Relaxed surfaces of Ni5Te3 (Pmmn)

Miller indices refer to the conventional cell with roughly a = 11.5 Å, b = 3.8 Å, c = 6.1 Å. A slab's termination, or an adsorbate's site, needn't be the most stable one. Unless it was free, the lattice is the bulk crystal's, which may come from another functional.

A (001) slab (20 Ni and 12 Te atoms), relaxed in r2SCAN:
32
Lattice="3.8264 0 0 0 11.4266 0 0 0 23.6642" pbc="T T F"
Te 0.957 2.857 7.082
Te 0.957 6.552 7.09
Te 0.957 10.588 7.09
Ni 2.87 0.91 7.357
Ni 2.87 4.803 7.357
Ni 0.957 8.57 8.682
Ni 2.87 6.747 8.816
Ni 2.87 10.393 8.816
Ni 0.957 1.065 8.925
Ni 0.957 4.649 8.925
Ni 2.87 2.857 8.958
Ni 0.957 6.623 10.511
Te 2.87 8.57 10.508
Ni 0.957 10.517 10.511
Te 2.87 0.923 10.577
Te 2.87 4.79 10.577
Te 0.957 6.637 13.088
Te 0.957 10.503 13.088
Ni 2.87 0.909 13.154
Te 0.957 2.857 13.156
Ni 2.87 4.804 13.154
Ni 2.87 6.778 14.739
Ni 0.957 8.57 14.707
Ni 2.87 10.362 14.739
Ni 0.957 1.033 14.848
Ni 0.957 4.68 14.848
Ni 2.87 2.857 14.982
Ni 0.957 6.624 16.307
Ni 0.957 10.516 16.307
Te 2.87 0.838 16.575
Te 2.87 4.875 16.575
Te 2.87 8.57 16.583

A (102) slab (40 Ni and 24 Te atoms), relaxed in r2SCAN:
64
Lattice="3.8264 0 0 0 23.6216 0 0 0 27.6001" pbc="T T F"
Te 0.957 16.047 7.026
Ni 2.87 14.39 7.672
Te 0.957 12.62 7.919
Ni 2.87 16.662 8.577
Te 0.957 8.844 8.968
Ni 0.957 14.772 9.304
Te 2.87 19.014 9.377
Ni 2.87 7.243 9.692
Ni 2.87 12.965 9.68
Te 0.957 5.319 9.907
Ni 0.957 11.182 9.995
Ni 0.957 17.115 10.114
Ni 2.87 9.497 10.609
Ni 2.87 3.58 10.685
Te 0.957 1.818 10.923
Te 2.87 15.401 10.863
Ni 0.957 19.436 10.863
Ni 0.957 7.518 11.248
Ni 0.957 13.394 11.341
Ni 2.87 5.827 11.774
Te 2.87 11.661 11.816
Te 0.957 21.704 11.921
Ni 0.957 4.123 12.183
Ni 0.957 9.839 12.297
Ni 2.87 19.841 12.412
Ni 2.87 2.108 12.624
Te 2.87 8.089 12.815
Te 0.957 17.893 12.86
Ni 0.957 0.372 13.062
Ni 2.87 15.94 13.366
Ni 2.87 22.085 13.57
Te 2.87 4.414 13.844
Te 0.957 14.199 13.756
Ni 0.957 20.15 14.03
Ni 0.957 2.674 14.234
Ni 2.87 18.241 14.538
Te 2.87 0.721 14.74
Te 0.957 10.525 14.785
Ni 0.957 16.506 14.976
Ni 0.957 22.394 15.188
Ni 2.87 8.775 15.303
Ni 2.87 14.491 15.417
Te 2.87 20.531 15.679
Te 0.957 6.952 15.784
Ni 0.957 12.787 15.826
Ni 2.87 5.219 16.26
Ni 2.87 11.095 16.353
Te 0.957 3.213 16.738
Te 2.87 16.795 16.677
Ni 2.87 22.799 16.737
Ni 0.957 15.033 16.915
Ni 0.957 9.117 16.992
Ni 2.87 1.498 17.486
Ni 2.87 7.431 17.605
Te 2.87 13.294 17.693
Ni 0.957 5.649 17.92
Ni 0.957 11.371 17.908
Te 0.957 23.221 18.223
Ni 2.87 3.842 18.296
Te 2.87 9.769 18.632
Ni 0.957 1.952 19.023
Te 2.87 5.994 19.681
Ni 0.957 4.223 19.928
Te 2.87 2.566 20.574

A (101) slab (20 Ni and 12 Te atoms), relaxed in r2SCAN:
32
Lattice="3.8264 0 0 0 12.8948 0 0 0 25.1548" pbc="T T F"
Te 0.957 6.975 7.065
Ni 2.87 5.441 8.083
Te 2.87 10.582 8.477
Ni 0.957 9.027 8.57
Ni 2.87 7.762 8.66
Te 0.957 3.815 8.753
Ni 0.957 6.297 9.572
Ni 0.957 10.996 10.039
Ni 2.87 4.595 10.378
Te 0.957 0.547 10.616
Te 2.87 7.115 11.037
Ni 0.957 3.029 11.176
Ni 2.87 11.794 11.5
Ni 0.957 5.486 11.922
Ni 2.87 1.345 12.112
Te 0.957 10.081 12.37
Te 2.87 3.765 12.785
Ni 0.957 12.502 13.043
Ni 2.87 8.36 13.233
Ni 0.957 2.053 13.655
Ni 2.87 10.817 13.979
Te 0.957 6.732 14.118
Te 2.87 0.404 14.539
Ni 0.957 9.251 14.776
Ni 2.87 2.851 15.116
Ni 2.87 7.55 15.582
Te 2.87 10.032 16.402
Ni 0.957 6.084 16.494
Ni 2.87 4.819 16.585
Te 0.957 3.265 16.678
Ni 0.957 8.405 17.072
Te 2.87 6.872 18.09
